Relaxed structures from a DFT study of the etch step *Hf + *OH + HF(g) + H2O(g) → *Hf-F + H2O(g) + H2O(g) (HF turning OH into H2O, with H2O as the proton's relay) on hydroxylated monoclinic HfO2(-111), with 2.3 terminal OH and 2.3 bridging OH per nm²

They can include metastable forms and reference structures, such as a clean host or a free molecule. Learned potentials proposed many of the starting structures, and made any amorphous part.

A slab (FH15Hf36O79), relaxed in r2SCAN+rVV10 with the first 45 atoms held:
131
Lattice="11.8704 0 0 -4.9449 11.0328 0 0 0 27.5" pbc="T T F"
H 5.751 0.775 6.004
H 0.148 4.439 6
H 6.411 8.122 6.001
O 6.536 0.742 6.556
O 0.933 4.409 6.553
O 7.196 8.091 6.554
H 7.313 2.317 6.789
H 1.708 5.995 6.787
H -3.897 9.674 6.787
O 7.827 3.063 7.194
O 2.221 6.74 7.193
O -3.384 10.418 7.194
O 10.59 0.437 7.717
O 4.985 4.115 7.717
O -0.62 7.793 7.717
O 4.18 0.523 7.891
O -1.425 4.201 7.891
O 4.84 7.878 7.891
O 1.743 1.992 8.309
Hf 9.5 2.307 8.263
O 8.008 5.67 8.308
Hf 3.895 5.984 8.263
O 2.403 9.348 8.307
Hf -1.71 9.662 8.263
Hf 6.26 0.164 8.485
O 8.253 0.694 8.528
Hf 3.756 2.563 8.468
Hf 0.655 3.841 8.484
O 2.648 4.372 8.528
Hf -1.849 6.241 8.467
Hf 6.92 7.519 8.484
O -2.957 8.05 8.527
Hf 4.416 9.918 8.467
Hf 0.508 0.409 8.787
Hf 6.774 4.087 8.787
Hf 1.168 7.764 8.787
O 5.817 2.115 9.188
O 0.213 5.793 9.187
O 6.478 9.47 9.187
O -0.555 2.245 9.378
O 5.71 5.923 9.378
O 0.105 9.6 9.378
O 8.502 3.201 9.728
O 2.897 6.879 9.728
O -2.708 10.556 9.728
O 3.704 2.765 10.434
O -1.907 6.446 10.434
O 4.357 10.131 10.441
O 6.624 0.148 10.798
O 1.007 3.826 10.782
O 7.27 7.508 10.795
O 0.206 0.301 10.941
O 6.472 3.974 10.941
O 0.866 7.656 10.94
Hf 5.502 1.972 11.298
Hf -0.117 5.654 11.294
Hf 6.131 9.348 11.325
Hf -0.269 2.278 11.545
Hf 5.998 5.958 11.543
Hf 0.398 9.638 11.546
O 4.228 0.414 11.607
O -1.385 4.093 11.614
O 4.879 7.765 11.615
O 9.63 1.685 11.692
Hf 8.507 3.491 11.749
O 4.018 5.358 11.67
O -1.584 9.035 11.672
Hf -2.693 10.848 11.74
Hf 2.903 7.173 11.751
Hf 8.386 0.107 12.027
Hf 2.76 3.798 11.974
Hf -2.852 7.473 11.981
O 1.776 1.795 12.341
O 8.035 5.472 12.354
O 2.426 9.15 12.367
O 7.242 1.945 12.521
O 1.623 5.622 12.503
O -3.967 9.31 12.51
O 4.552 3.002 12.849
O -1.06 6.682 12.851
O 5.201 10.339 12.886
O -0.256 2.578 13.574
O 5.983 6.211 13.574
O 0.368 9.894 13.579
O 8.795 3.537 13.919
O 3.182 7.174 13.899
O -2.38 10.889 13.901
O 2.427 3.66 14.074
O -3.191 7.342 14.086
O 3.09 11.013 14.136
Hf 1.492 1.68 14.467
Hf 7.725 5.366 14.504
Hf 2.12 9.024 14.51
O 5.594 1.396 14.759
Hf 7.588 1.93 14.825
Hf 4.493 3.216 14.812
O -0.015 5.073 14.751
Hf 1.981 5.601 14.786
Hf -1.119 6.896 14.813
O 6.258 8.745 14.767
Hf -3.624 9.304 14.76
O 0.261 0.125 14.906
Hf 5.136 10.566 14.949
Hf -1.287 3.487 15.007
O 6.505 3.778 15.011
Hf 4.989 7.15 15.029
O 0.894 7.444 15.013
Hf -0.596 10.826 15.046
O 9.675 1.616 15.419
O 4.048 5.247 15.409
O -1.581 8.927 15.414
O 3.884 8.943 15.546
O 3.256 1.666 15.571
O -2.353 5.353 15.568
O 0.429 2.736 16.137
O 6.674 6.39 16.104
O 1.069 10.058 16.103
H 0.958 3.541 16.469
H 7.176 7.122 16.521
H 1.591 10.799 16.512
O 7.316 1.32 16.741
O 1.689 4.939 16.707
O -3.973 8.873 16.762
O 5.692 10.364 17.106
H 6.482 9.76 17.154
H 8.087 1.279 17.313
H 0.071 2 17.308
H 2.47 4.884 17.264
H -3.208 8.881 17.343
H 10.949 0.169 17.524
F -0.239 1.509 18.122

A slab (FH15Hf36O79), relaxed in r2SCAN+rVV10 with the first 45 atoms held:
131
Lattice="11.8704 0 0 -4.9449 11.0328 0 0 0 27.5" pbc="T T F"
H 5.751 0.775 6.004
H 0.148 4.439 6
H 6.411 8.122 6.001
O 6.536 0.742 6.556
O 0.933 4.409 6.553
O 7.196 8.091 6.554
H 7.313 2.317 6.789
H 1.708 5.995 6.787
H -3.897 9.674 6.787
O 7.827 3.063 7.194
O 2.221 6.74 7.193
O -3.384 10.418 7.194
O 10.59 0.437 7.717
O 4.985 4.115 7.717
O -0.62 7.793 7.717
O 4.18 0.523 7.891
O -1.425 4.201 7.891
O 4.84 7.878 7.891
O 1.743 1.992 8.309
Hf 9.5 2.307 8.263
O 8.008 5.67 8.308
Hf 3.895 5.984 8.263
O 2.403 9.348 8.307
Hf -1.71 9.662 8.263
Hf 6.26 0.164 8.485
O 8.253 0.694 8.528
Hf 3.756 2.563 8.468
Hf 0.655 3.841 8.484
O 2.648 4.372 8.528
Hf -1.849 6.241 8.467
Hf 6.92 7.519 8.484
O -2.957 8.05 8.527
Hf 4.416 9.918 8.467
Hf 0.508 0.409 8.787
Hf 6.774 4.087 8.787
Hf 1.168 7.764 8.787
O 5.817 2.115 9.188
O 0.213 5.793 9.187
O 6.478 9.47 9.187
O -0.555 2.245 9.378
O 5.71 5.923 9.378
O 0.105 9.6 9.378
O 8.502 3.201 9.728
O 2.897 6.879 9.728
O -2.708 10.556 9.728
O 3.701 2.769 10.43
O -1.908 6.455 10.436
O 4.368 10.127 10.435
O 6.614 0.147 10.79
O 1.005 3.832 10.782
O 7.285 7.509 10.798
O 0.206 0.295 10.943
O 6.47 3.976 10.937
O 0.86 7.659 10.944
Hf 5.494 1.976 11.294
Hf -0.121 5.661 11.301
Hf 6.157 9.331 11.292
Hf -0.268 2.281 11.541
Hf 6.002 5.957 11.544
O 4.218 0.415 11.598
O -1.387 4.085 11.6
O 4.89 7.767 11.599
Hf 0.387 9.638 11.58
O 9.63 1.669 11.687
O 4.029 5.363 11.68
Hf 2.907 7.177 11.745
O -1.59 9.038 11.704
Hf -2.692 10.86 11.749
Hf 8.511 3.482 11.752
Hf 8.357 0.113 11.986
Hf 2.757 3.806 11.969
Hf -2.838 7.461 12.008
O 1.767 1.806 12.339
O 2.442 9.152 12.34
O 8.032 5.457 12.355
O 7.23 1.944 12.508
O 1.632 5.639 12.492
O -3.971 9.313 12.535
O 4.551 2.999 12.841
O -1.08 6.645 12.863
O 5.209 10.316 12.861
O -0.279 2.561 13.571
O 6.001 6.248 13.581
O 0.41 9.939 13.596
O 8.804 3.503 13.919
O 3.225 7.206 13.905
O -2.387 10.942 13.938
O 2.427 3.691 14.052
O -3.223 7.305 14.116
O 3.095 11.021 14.084
Hf 1.471 1.719 14.491
Hf 7.747 5.334 14.497
Hf 2.13 9.04 14.48
Hf -3.576 9.311 14.749
O 5.585 1.394 14.804
Hf 7.582 1.911 14.825
Hf 4.497 3.241 14.799
O -0.002 5.056 14.766
Hf 1.984 5.614 14.79
Hf 5.162 10.574 14.813
O 0.242 0.122 14.946
Hf -1.127 6.863 14.855
O 0.918 7.448 14.934
O 6.302 8.763 14.917
Hf -1.262 3.463 15.049
O 6.51 3.768 14.997
Hf 5.005 7.152 15.039
Hf -0.628 10.856 15.132
O -1.535 8.882 15.193
O 9.671 1.559 15.425
O 4.071 5.267 15.411
O 3.244 1.772 15.572
O -2.362 5.296 15.584
O 3.925 9.017 15.563
O 0.422 2.711 16.111
O 6.677 6.331 16.13
O 1.087 9.962 16.122
H 0.938 3.469 16.495
H 7.234 6.966 16.601
H 1.585 10.683 16.578
O 1.733 5.011 16.72
O 7.325 1.313 16.752
O -3.562 9.19 16.827
H -0.037 8.064 16.996
H 2.542 4.961 17.234
F -0.562 7.297 17.151
H -2.313 10.034 17.193
O -1.517 10.682 17.188
H 8.128 1.295 17.278
H 7.513 9.46 17.294
H 3.086 0.517 17.437

A slab (FH15Hf36O79), relaxed in r2SCAN+rVV10 with the first 45 atoms held:
131
Lattice="11.8704 0 0 -4.9449 11.0328 0 0 0 27.5" pbc="T T F"
H 5.751 0.775 6.004
H 0.148 4.439 6
H 6.411 8.122 6.001
O 6.536 0.742 6.556
O 0.933 4.409 6.553
O 7.196 8.091 6.554
H 7.313 2.317 6.789
H 1.708 5.995 6.787
H -3.897 9.674 6.787
O 7.827 3.063 7.194
O 2.221 6.74 7.193
O -3.384 10.418 7.194
O 10.59 0.437 7.717
O 4.985 4.115 7.717
O -0.62 7.793 7.717
O 4.18 0.523 7.891
O -1.425 4.201 7.891
O 4.84 7.878 7.891
O 1.743 1.992 8.309
Hf 9.5 2.307 8.263
O 8.008 5.67 8.308
Hf 3.895 5.984 8.263
O 2.403 9.348 8.307
Hf -1.71 9.662 8.263
Hf 6.26 0.164 8.485
O 8.253 0.694 8.528
Hf 3.756 2.563 8.468
Hf 0.655 3.841 8.484
O 2.648 4.372 8.528
Hf -1.849 6.241 8.467
Hf 6.92 7.519 8.484
O -2.957 8.05 8.527
Hf 4.416 9.918 8.467
Hf 0.508 0.409 8.787
Hf 6.774 4.087 8.787
Hf 1.168 7.764 8.787
O 5.817 2.115 9.188
O 0.213 5.793 9.187
O 6.478 9.47 9.187
O -0.555 2.245 9.378
O 5.71 5.923 9.378
O 0.105 9.6 9.378
O 8.502 3.201 9.728
O 2.897 6.879 9.728
O -2.708 10.556 9.728
O 3.704 2.764 10.433
O -1.906 6.448 10.433
O 4.357 10.136 10.443
O 6.626 0.148 10.799
O 1.006 3.826 10.78
O 7.27 7.509 10.796
O 0.205 0.301 10.942
O 6.472 3.974 10.941
O 0.867 7.657 10.94
Hf 5.505 1.97 11.296
Hf -0.118 5.654 11.294
Hf 6.129 9.35 11.326
Hf -0.27 2.279 11.545
Hf 5.999 5.959 11.543
Hf 0.399 9.638 11.545
O 4.229 0.413 11.606
O -1.387 4.093 11.61
O 4.878 7.764 11.611
O 9.63 1.685 11.699
O 4.02 5.356 11.67
Hf 2.904 7.171 11.748
O -1.582 9.035 11.674
Hf -2.693 10.848 11.739
Hf 8.506 3.491 11.751
Hf 8.385 0.108 12.037
Hf 2.759 3.797 11.97
Hf -2.851 7.475 11.981
O 1.778 1.794 12.339
O 8.036 5.474 12.352
O 2.429 9.149 12.367
O 7.24 1.947 12.525
O 1.623 5.622 12.5
O -3.966 9.312 12.51
O 4.55 2.996 12.844
O -1.059 6.682 12.851
O 5.193 10.333 12.891
O -0.244 2.594 13.57
O 5.986 6.215 13.573
O 0.375 9.897 13.582
O 8.794 3.547 13.924
O 3.186 7.172 13.896
O -2.373 10.892 13.899
O 2.43 3.663 14.069
O -3.186 7.344 14.086
O 3.075 11.009 14.156
Hf 1.491 1.682 14.466
Hf 7.729 5.369 14.504
Hf 2.131 9.015 14.503
O 5.595 1.399 14.784
Hf 7.603 1.94 14.838
Hf 4.491 3.22 14.8
O -0.013 5.074 14.751
Hf 1.981 5.601 14.785
Hf -1.117 6.895 14.813
O 6.264 8.74 14.77
Hf -3.621 9.304 14.761
O 0.268 0.123 14.899
Hf -1.283 3.484 15.012
O 6.498 3.784 14.998
Hf 4.993 7.149 15.032
O 0.896 7.444 15.012
Hf 5.138 10.567 14.957
Hf -0.597 10.828 15.038
O 9.698 1.594 15.356
O 4.049 5.246 15.41
O -1.572 8.932 15.415
O 3.884 8.933 15.549
O 3.255 1.67 15.573
O -2.348 5.357 15.569
O 0.43 2.734 16.134
O 6.675 6.386 16.109
O 1.078 10.053 16.116
H 0.958 3.538 16.467
H 7.178 7.119 16.524
H 1.635 10.737 16.538
O 1.689 4.943 16.706
O 7.448 1.55 16.798
O -3.963 8.868 16.761
O 5.698 10.353 17.103
H 6.497 9.762 17.153
H 0.146 1.952 17.324
H 2.471 4.89 17.262
H -3.195 8.879 17.341
H 6.724 1.837 17.358
H 10.934 0.152 17.541
F -0.084 1.432 18.136

A slab (FH11Hf36O77), relaxed in r2SCAN+rVV10 with the first 45 atoms held:
125
Lattice="11.8704 0 0 -4.9449 11.0328 0 0 0 27.5" pbc="T T F"
H 5.751 0.775 6.004
H 0.148 4.439 6
H 6.411 8.122 6.001
O 6.536 0.742 6.556
O 0.933 4.409 6.553
O 7.196 8.091 6.554
H 7.313 2.317 6.789
H 1.708 5.995 6.787
H -3.897 9.674 6.787
O 7.827 3.063 7.194
O 2.221 6.74 7.193
O -3.384 10.418 7.194
O 10.59 0.437 7.717
O 4.985 4.115 7.717
O -0.62 7.793 7.717
O 4.18 0.523 7.891
O -1.425 4.201 7.891
O 4.84 7.878 7.891
O 1.743 1.992 8.309
Hf 9.5 2.307 8.263
O 8.008 5.67 8.308
Hf 3.895 5.984 8.263
O 2.403 9.348 8.307
Hf -1.71 9.662 8.263
Hf 6.26 0.164 8.485
O 8.253 0.694 8.528
Hf 3.756 2.563 8.468
Hf 0.655 3.841 8.484
O 2.648 4.372 8.528
Hf -1.849 6.241 8.467
Hf 6.92 7.519 8.484
O -2.957 8.05 8.527
Hf 4.416 9.918 8.467
Hf 0.508 0.409 8.787
Hf 6.774 4.087 8.787
Hf 1.168 7.764 8.787
O 5.817 2.115 9.188
O 0.213 5.793 9.187
O 6.478 9.47 9.187
O -0.555 2.245 9.378
O 5.71 5.923 9.378
O 0.105 9.6 9.378
O 8.502 3.201 9.728
O 2.897 6.879 9.728
O -2.708 10.556 9.728
O 3.707 2.787 10.428
O -1.91 6.452 10.434
O 4.372 10.138 10.441
O 6.623 0.141 10.798
O 1.009 3.838 10.775
O 7.285 7.524 10.804
O 6.471 3.982 10.938
O 0.861 7.662 10.944
O 0.202 0.293 10.951
Hf 5.498 1.978 11.29
Hf -0.111 5.654 11.284
Hf 6.151 9.335 11.296
Hf -0.263 2.286 11.548
Hf 5.996 5.966 11.545
O 4.223 0.417 11.552
O -1.388 4.086 11.582
O 4.878 7.767 11.559
Hf 0.376 9.643 11.587
O 9.641 1.657 11.725
O 4.035 5.372 11.713
O -1.601 9.039 11.693
Hf -2.691 10.882 11.737
Hf 8.515 3.482 11.754
Hf 2.901 7.186 11.758
Hf 8.354 0.102 12.002
Hf 2.756 3.809 11.974
Hf -2.845 7.469 12.001
O 1.773 1.826 12.328
O 8.026 5.458 12.355
O 2.409 9.155 12.373
O 7.236 1.946 12.504
O 1.629 5.641 12.496
O -3.972 9.321 12.571
O 4.55 2.992 12.832
O -1.073 6.648 12.839
O 5.174 10.225 12.894
O -0.243 2.623 13.561
O 6.037 6.364 13.582
O 0.36 9.941 13.619
O -2.317 10.948 13.83
O 8.822 3.517 13.921
O 3.223 7.219 13.917
O 2.45 3.699 14.064
O -3.212 7.334 14.104
O 3.088 11.026 14.1
Hf 1.502 1.716 14.501
Hf 7.766 5.356 14.49
Hf 2.099 9.06 14.519
O 0.214 0.152 14.698
Hf -3.531 9.392 14.712
O 5.583 1.39 14.796
Hf 7.574 1.92 14.812
Hf 4.512 3.233 14.788
O 0.018 5.058 14.779
Hf 2.007 5.621 14.809
Hf -1.101 6.856 14.796
Hf 5.173 10.589 14.838
O 6.515 3.785 14.938
Hf -1.241 3.463 15.042
O 0.917 7.446 14.994
Hf 5.02 7.171 15.069
O 6.422 8.819 15.218
Hf -0.69 10.843 15.161
O -1.523 8.811 15.253
O 9.687 1.554 15.412
O 4.096 5.303 15.409
O 3.939 9.01 15.543
O 3.284 1.761 15.552
O -2.346 5.325 15.582
O 0.43 2.684 16.101
O 6.662 6.259 16.14
O 1.055 10.065 16.137
F -2.76 10.559 16.308
H 0.954 3.421 16.512
H 1.569 10.806 16.542
O 1.751 4.991 16.727
H 7.177 6.83 16.717
O 7.329 1.381 16.753
H 8.127 1.345 17.286
H 2.544 4.949 17.268

A slab (FH11Hf36O77), relaxed in r2SCAN+rVV10 with the first 45 atoms held:
125
Lattice="11.8704 0 0 -4.9449 11.0328 0 0 0 27.5" pbc="T T F"
H 5.751 0.775 6.004
H 0.148 4.439 6
H 6.411 8.122 6.001
O 6.536 0.742 6.556
O 0.933 4.409 6.553
O 7.196 8.091 6.554
H 7.313 2.317 6.789
H 1.708 5.995 6.787
H -3.897 9.674 6.787
O 7.827 3.063 7.194
O 2.221 6.74 7.193
O -3.384 10.418 7.194
O 10.59 0.437 7.717
O 4.985 4.115 7.717
O -0.62 7.793 7.717
O 4.18 0.523 7.891
O -1.425 4.201 7.891
O 4.84 7.878 7.891
O 1.743 1.992 8.309
Hf 9.5 2.307 8.263
O 8.008 5.67 8.308
Hf 3.895 5.984 8.263
O 2.403 9.348 8.307
Hf -1.71 9.662 8.263
Hf 6.26 0.164 8.485
O 8.253 0.694 8.528
Hf 3.756 2.563 8.468
Hf 0.655 3.841 8.484
O 2.648 4.372 8.528
Hf -1.849 6.241 8.467
Hf 6.92 7.519 8.484
O -2.957 8.05 8.527
Hf 4.416 9.918 8.467
Hf 0.508 0.409 8.787
Hf 6.774 4.087 8.787
Hf 1.168 7.764 8.787
O 5.817 2.116 9.188
O 0.213 5.793 9.187
O 6.478 9.47 9.187
O -0.556 2.245 9.378
O 5.71 5.923 9.378
O 0.104 9.6 9.378
O 8.502 3.201 9.728
O 2.897 6.879 9.728
O -2.708 10.556 9.728
O 3.704 2.754 10.433
O -1.906 6.436 10.44
O 4.356 10.125 10.429
O 6.613 0.154 10.782
O 1.006 3.846 10.805
O 7.276 7.494 10.794
O 0.2 0.304 10.946
O 6.467 3.978 10.939
O 0.863 7.644 10.939
Hf 5.503 1.971 11.296
Hf -0.131 5.656 11.288
Hf 6.159 9.341 11.289
Hf 0.39 9.631 11.544
O 4.229 0.408 11.619
Hf -0.273 2.29 11.615
O -1.387 4.094 11.615
Hf 5.991 5.948 11.555
O 4.887 7.767 11.59
O 9.631 1.688 11.707
O 3.999 5.358 11.674
Hf 2.923 7.201 11.727
O -1.581 9.02 11.676
Hf -2.701 10.844 11.749
Hf 8.517 3.499 11.769
Hf 8.36 0.123 11.981
Hf 2.768 3.765 11.965
Hf -2.853 7.471 11.993
O 1.783 1.786 12.333
O 2.421 9.158 12.327
O 8.017 5.472 12.369
O 7.244 1.96 12.5
O 1.623 5.638 12.543
O -3.976 9.308 12.489
O 4.555 2.999 12.845
O 5.194 10.343 12.83
O -1.037 6.642 12.882
O -0.229 2.607 13.633
O 5.923 6.17 13.595
O 0.365 9.865 13.576
O 3.217 7.234 13.865
O -2.408 10.863 13.914
O 8.799 3.55 13.987
O 2.437 3.651 14.06
O -3.195 7.36 14.059
O 3.041 10.991 14.061
Hf 1.456 1.661 14.49
Hf 7.721 5.362 14.519
Hf 2.137 9.058 14.499
Hf 1.984 5.633 14.602
O 5.591 1.389 14.716
O 6.247 8.71 14.723
Hf 7.607 1.927 14.803
Hf 4.486 3.19 14.813
Hf -1.102 6.924 14.842
Hf -3.632 9.268 14.809
Hf 5.141 10.557 14.791
O 0.239 0.059 14.987
O 6.467 3.781 15.013
O 0.948 7.454 15.013
Hf -0.6 10.827 15.033
O 0.084 5.111 15.078
Hf 4.985 7.153 15.06
O 9.665 1.484 15.25
Hf -1.302 3.505 15.273
O -1.549 8.92 15.428
O 3.848 5.287 15.489
O -2.355 5.447 15.515
O 3.272 1.643 15.562
O 3.914 9.006 15.577
O 0.527 2.629 16.088
O 6.644 6.381 16.11
O 1.084 10.081 16.093
H 7.161 7.121 16.525
H 1.604 10.814 16.511
O 7.332 1.377 16.722
O 7.943 8.68 16.732
H 0.446 2.294 16.984
F 10.058 3.342 17.14
H 8.088 1.481 17.309
H -3.151 8.631 17.296

A slab (FH11Hf36O77), relaxed in r2SCAN+rVV10 with the first 45 atoms held:
125
Lattice="11.8704 0 0 -4.9449 11.0328 0 0 0 27.5" pbc="T T F"
H 5.75 0.78 6
H 0.15 4.44 6
H 6.41 8.12 6
O 6.54 0.74 6.56
O 0.93 4.41 6.55
O 7.2 8.09 6.55
H 7.31 2.32 6.79
H 1.71 6 6.79
H -3.9 9.67 6.79
O 7.83 3.06 7.19
O 2.22 6.74 7.19
O -3.38 10.42 7.19
O 10.59 0.44 7.72
O 4.99 4.11 7.72
O -0.62 7.79 7.72
O 4.18 0.52 7.89
O -1.43 4.2 7.89
O 4.84 7.88 7.89
O 1.74 1.99 8.31
Hf 9.5 2.31 8.26
O 8.01 5.67 8.31
Hf 3.9 5.98 8.26
O 2.4 9.35 8.31
Hf -1.71 9.66 8.26
Hf 6.26 0.16 8.48
O 8.25 0.69 8.53
Hf 3.76 2.56 8.47
Hf 0.65 3.84 8.48
O 2.65 4.37 8.53
Hf -1.85 6.24 8.47
Hf 6.92 7.52 8.48
O -2.96 8.05 8.53
Hf 4.42 9.92 8.47
Hf 0.51 0.41 8.79
Hf 6.77 4.09 8.79
Hf 1.17 7.76 8.79
O 5.82 2.12 9.19
O 0.21 5.79 9.19
O 6.48 9.47 9.19
O -0.56 2.25 9.38
O 5.71 5.92 9.38
O 0.1 9.6 9.38
O 8.5 3.2 9.73
O 2.9 6.88 9.73
O -2.71 10.56 9.73
O 3.698 2.764 10.436
O -1.907 6.444 10.438
O 4.36 10.118 10.437
O 6.612 0.146 10.787
O 1.007 3.826 10.788
O 7.274 7.504 10.793
O 0.205 0.299 10.941
O 6.47 3.978 10.941
O 0.865 7.653 10.939
Hf 5.491 1.976 11.298
Hf -0.115 5.653 11.301
Hf 6.151 9.332 11.301
Hf -0.268 2.277 11.549
Hf 0.392 9.631 11.548
O 4.224 0.413 11.617
O -1.381 4.09 11.623
Hf 5.998 5.954 11.553
O 4.887 7.767 11.627
O 9.625 1.68 11.676
O 4.021 5.359 11.678
O -1.587 9.037 11.681
Hf 8.511 3.491 11.752
Hf 2.906 7.171 11.754
Hf -2.697 10.854 11.752
Hf 8.359 0.118 11.987
Hf 2.755 3.796 11.988
Hf -2.849 7.471 11.992
O 1.769 1.796 12.356
O 8.037 5.468 12.358
O 2.431 9.146 12.357
O 7.236 1.949 12.503
O 1.632 5.629 12.505
O -3.972 9.307 12.516
O 4.55 3.008 12.848
O 5.213 10.368 12.846
O -1.059 6.682 12.853
O -0.281 2.528 13.581
O 5.986 6.2 13.584
O 0.388 9.899 13.576
O 8.802 3.519 13.924
O 3.198 7.201 13.925
O -2.412 10.889 13.922
O 2.423 3.657 14.085
O -3.194 7.327 14.094
O 3.085 11.011 14.084
Hf 1.47 1.682 14.517
Hf 7.74 5.347 14.51
Hf 2.128 9.036 14.515
O 5.595 1.39 14.74
O -0.01 5.064 14.741
O 6.249 8.741 14.724
Hf 7.589 1.922 14.811
Hf 4.494 3.21 14.813
Hf 1.983 5.601 14.811
Hf -1.115 6.888 14.819
Hf -3.615 9.285 14.788
Hf 5.153 10.564 14.811
O 0.244 0.086 15.014
Hf -1.259 3.464 15.042
O 6.508 3.768 15.01
Hf 5.002 7.147 15.033
O 0.902 7.447 15.003
Hf -0.6 10.82 15.04
O 9.664 1.563 15.407
O 4.059 5.244 15.406
O -1.546 8.917 15.354
O 3.264 1.664 15.574
O -2.344 5.333 15.575
O 3.923 9.018 15.576
O 0.418 2.711 16.102
O 6.681 6.382 16.109
O 1.075 10.065 16.099
H 0.932 3.459 16.508
H 7.201 7.081 16.549
H 1.588 10.812 16.508
O 7.302 1.33 16.733
O 1.697 5.008 16.733
F -3.865 8.776 16.678
H 8.08 1.294 17.295
H 2.475 4.973 17.294

A slab (FH11Hf36O77), relaxed in r2SCAN+rVV10 with the first 45 atoms held:
125
Lattice="11.8704 0 0 -4.9449 11.0328 0 0 0 27.5" pbc="T T F"
H 5.751 0.775 6.004
H 0.148 4.439 6
H 6.411 8.122 6.001
O 6.536 0.742 6.556
O 0.933 4.409 6.553
O 7.196 8.091 6.554
H 7.313 2.317 6.789
H 1.708 5.995 6.787
H -3.897 9.674 6.787
O 7.827 3.063 7.194
O 2.221 6.74 7.193
O -3.384 10.418 7.194
O 10.59 0.437 7.717
O 4.985 4.115 7.717
O -0.62 7.793 7.717
O 4.18 0.523 7.891
O -1.425 4.201 7.891
O 4.84 7.878 7.891
O 1.743 1.992 8.309
Hf 9.5 2.307 8.263
O 8.008 5.67 8.308
Hf 3.895 5.984 8.263
O 2.403 9.348 8.307
Hf -1.71 9.662 8.263
Hf 6.26 0.164 8.485
O 8.253 0.694 8.528
Hf 3.756 2.563 8.468
Hf 0.655 3.841 8.484
O 2.648 4.372 8.528
Hf -1.849 6.241 8.467
Hf 6.92 7.519 8.484
O -2.957 8.05 8.527
Hf 4.416 9.918 8.467
Hf 0.508 0.409 8.787
Hf 6.774 4.087 8.787
Hf 1.168 7.764 8.787
O 5.817 2.115 9.188
O 0.213 5.793 9.187
O 6.478 9.47 9.187
O -0.555 2.245 9.378
O 5.71 5.923 9.378
O 0.105 9.6 9.378
O 8.502 3.201 9.728
O 2.897 6.879 9.728
O -2.708 10.556 9.728
O 3.701 2.766 10.43
O -1.908 6.462 10.448
O 4.368 10.126 10.432
O 6.614 0.154 10.772
O 1.004 3.849 10.803
O 7.294 7.5 10.819
O 0.201 0.292 10.943
O 6.466 3.982 10.94
O 0.87 7.656 10.947
Hf 5.496 1.971 11.292
Hf -0.165 5.681 11.332
Hf 6.176 9.331 11.299
Hf -0.271 2.288 11.54
Hf 0.393 9.638 11.545
O 4.218 0.416 11.593
O -1.4 4.081 11.58
Hf 6.002 5.963 11.555
O 4.89 7.775 11.581
O 9.631 1.682 11.695
O 4.004 5.368 11.677
Hf 2.926 7.211 11.726
O -1.571 9.026 11.716
Hf 8.502 3.494 11.758
Hf -2.698 10.838 11.752
Hf 8.363 0.121 11.977
Hf 2.764 3.781 11.954
Hf -2.8 7.441 12.074
O 1.757 1.795 12.327
O 2.43 9.177 12.337
O 8.014 5.469 12.382
O 7.223 1.943 12.494
O 1.633 5.645 12.535
O -3.96 9.294 12.535
O 4.541 3.001 12.847
O 5.203 10.343 12.848
O -1.064 6.577 12.936
O -0.247 2.639 13.576
O 5.924 6.199 13.595
O 0.406 9.96 13.563
O 8.784 3.488 13.903
O 3.239 7.26 13.862
O -2.412 10.933 13.902
O 8.041 0.009 14.083
O 2.412 3.66 14.057
O -3.189 7.32 14.169
Hf 1.475 1.681 14.479
Hf 7.729 5.358 14.518
Hf 2.13 9.078 14.5
Hf 1.973 5.667 14.582
O 5.578 1.437 14.75
Hf 7.576 1.944 14.807
Hf 4.472 3.226 14.809
O 6.236 8.751 14.771
Hf -3.619 9.291 14.809
Hf 5.148 10.575 14.809
O 0.941 7.473 14.934
O 0.23 0.1 14.951
O 6.468 3.798 15.016
Hf -0.608 10.849 15.027
Hf -1.272 3.463 15.068
O 0.127 5.065 15.128
Hf -1.113 6.918 15.141
Hf 4.99 7.171 15.063
O -1.556 9.016 15.335
O 9.673 1.59 15.414
O 9.499 5.218 15.531
O 3.838 5.295 15.479
O 3.242 1.698 15.577
O 3.907 9.036 15.581
O 0.378 2.569 16.134
O 6.652 6.388 16.107
O 1.075 10.094 16.081
H 7.177 7.134 16.509
H 1.587 10.83 16.507
O 7.308 1.356 16.729
H 0.871 3.125 16.743
O -3.863 8.66 16.721
F -0.994 6.979 17.07
H -3.067 8.525 17.248
H 8.083 1.328 17.296
